Relaxed point defects in Ti4Ga2AlGe5 (I-4m2)

Each is one defect in a periodic cell, named by the atoms that it adds and removes. Nearby atoms may have rearranged, and its site needn't be the most stable one. Unless it was free, the lattice is the bulk crystal's, which may come from another functional.

One interstitial O atom (Al9Ga18Ge45OTi36), relaxed in PBEsol with the lattice free:
109
Lattice="-11.0545 0 0 0 -11.0818 0 16.5817 16.6227 13.836" pbc="T T T"
Ge -7.385 -7.39 0.003
Ge -3.701 -7.39 0.003
Ti -0.015 -5.566 2.019
Ti -7.379 -5.537 2.037
Ti -3.706 -5.537 2.037
Ti -7.369 -1.849 2.008
Ti -3.717 -1.849 2.008
Ti -0.015 -1.849 1.972
Ti -7.379 1.839 2.037
Ti -3.706 1.839 2.037
Ti -0.015 1.867 2.019
Ge -5.543 -7.39 2.728
Ge -1.861 -7.39 2.722
Ge 1.83 -7.39 2.722
Ge -5.543 -3.695 2.736
Ge -1.835 -3.72 2.703
Ge 1.804 -3.72 2.703
Ge -5.543 -0.003 2.736
Ge -1.835 0.021 2.703
Ge 1.804 0.021 2.703
Ga -2.047 -1.849 4.359
Ga 2.017 -1.849 4.359
Ga -5.543 -5.551 4.49
Ga -1.881 -5.567 4.482
Ga 1.85 -5.567 4.482
Ga -5.543 -1.849 4.506
Ga -5.543 1.853 4.49
Ga -1.881 1.869 4.482
Ga 1.85 1.869 4.482
Ti -0.015 -3.763 4.818
Ti -3.705 -3.721 4.83
Ti 3.675 -3.721 4.83
Ti -3.705 0.022 4.83
Ti 3.675 0.022 4.83
Ti -0.015 0.064 4.818
Ti -3.715 3.692 4.817
Ti -0.015 3.692 4.821
Ti 3.684 3.692 4.817
O -0.015 -1.849 5.251
Al 3.671 -1.849 6.921
Al 7.352 -1.849 6.921
Ge 5.512 0.001 6.941
Al -0.015 1.851 6.943
Al 3.679 1.856 6.933
Al 7.345 1.856 6.933
Ge -1.862 3.692 6.922
Ge 1.831 3.692 6.922
Ge 5.512 3.692 6.936
Al -0.015 5.533 6.943
Al 3.679 5.527 6.933
Al 7.345 5.527 6.933
Ge 5.512 7.383 6.941
Ge -1.884 0.026 6.957
Ge 1.853 0.026 6.957
Ge -1.884 7.357 6.957
Ge 1.853 7.357 6.957
Al -0.015 -1.849 7.111
Ti 5.512 1.843 9.04
Ti 1.831 1.85 9.04
Ti 9.193 1.85 9.04
Ti 1.831 5.533 9.04
Ti 5.512 5.541 9.04
Ti 9.193 5.533 9.04
Ti 1.832 9.233 9.025
Ti 5.512 9.233 9.041
Ti 9.192 9.233 9.025
Ga 3.673 3.692 9.35
Ga 7.351 3.692 9.35
Ga 11.039 3.692 9.343
Ga 3.669 7.384 9.345
Ga 7.354 7.384 9.345
Ga 3.669 11.082 9.345
Ga 7.354 11.082 9.345
Ga 11.039 7.369 9.375
Ga 11.039 11.096 9.375
Ge 5.512 3.692 11.106
Ge 9.197 3.692 11.102
Ge 12.881 3.692 11.102
Ge 5.512 7.388 11.103
Ge 9.193 7.388 11.111
Ge 12.886 7.388 11.111
Ge 5.512 11.077 11.103
Ge 9.193 11.077 11.111
Ge 12.886 11.077 11.111
Ti 3.666 5.544 11.786
Ti 7.357 5.544 11.786
Ti 11.039 5.539 11.786
Ti 3.666 9.233 11.788
Ti 7.357 9.233 11.788
Ti 11.039 9.233 11.798
Ti 3.667 12.922 11.786
Ti 7.357 12.922 11.786
Ti 11.039 12.926 11.786
Ge 5.512 5.545 13.814
Ge 9.2 5.542 13.826
Ge 12.879 5.542 13.826
Ge 7.356 7.388 13.827
Ge 11.039 7.386 13.831
Ge 14.722 7.388 13.827
Ge 5.512 9.233 13.82
Ge 7.356 11.077 13.827
Ge 11.039 11.079 13.831
Ge 14.722 11.077 13.827
Ge 5.512 12.92 13.815
Ge 9.2 12.924 13.826
Ge 12.879 12.924 13.826
Ge 7.356 14.774 13.816
Ge 11.039 14.774 13.829
Ge 14.723 14.774 13.816
